Relaxed structures from a DFT study of gaseous MnH(CO)5; name: pentacarbonylhydridomanganese

They can include metastable forms and fragments. An ion may have rearranged or come apart. Learned potentials proposed many of the starting structures.

The neutral form of MnH(CO)5 (5 C, 1 H, 1 Mn and 5 O atoms, singlet), relaxed in ωB97X-D3(BJ):
12
pbc="F F F"
Mn -0.011 0.022 -0.051
H -0.344 0.627 -1.458
C -0.273 1.765 0.511
O -0.447 2.851 0.793
C -1.841 -0.246 0.02
O -2.967 -0.387 0.009
C 1.725 0.462 -0.519
O 2.767 0.754 -0.858
C 0.152 -1.548 -1.017
O 0.238 -2.48 -1.659
C 0.381 -0.691 1.603
O 0.62 -1.129 2.625

The cation of MnH(CO)5 (5 C, 1 H, 1 Mn and 5 O atoms, charge +1, doublet), relaxed in ωB97X-D3(BJ):
12
pbc="F F F"
Mn -0.002 0.001 -0.003
H -0.329 0.605 -1.388
C -0.324 1.881 0.32
O -0.522 2.978 0.43
C -1.879 -0.314 0.157
O -2.988 -0.478 0.207
C 1.82 0.418 -0.396
O 2.876 0.681 -0.672
C 0.108 -1.48 -1.243
O 0.156 -2.288 -2.018
C 0.423 -0.783 1.801
O 0.659 -1.22 2.804

The anion of MnH(CO)5 (5 C, 1 H, 1 Mn and 5 O atoms, charge -1, doublet), relaxed in ωB97X-D3(BJ):
12
pbc="F F F"
Mn 0.148 0.022 -0.005
H -0.361 0.558 -1.404
C -0.342 1.716 0.413
O -0.653 2.812 0.595
C -2.108 -0.429 0.378
O -2.969 -0.226 -0.372
C 1.819 0.433 -0.473
O 2.895 0.707 -0.794
C 0.065 -1.509 -0.972
O 0.006 -2.433 -1.659
C 0.593 -0.624 1.629
O 0.907 -1.028 2.663
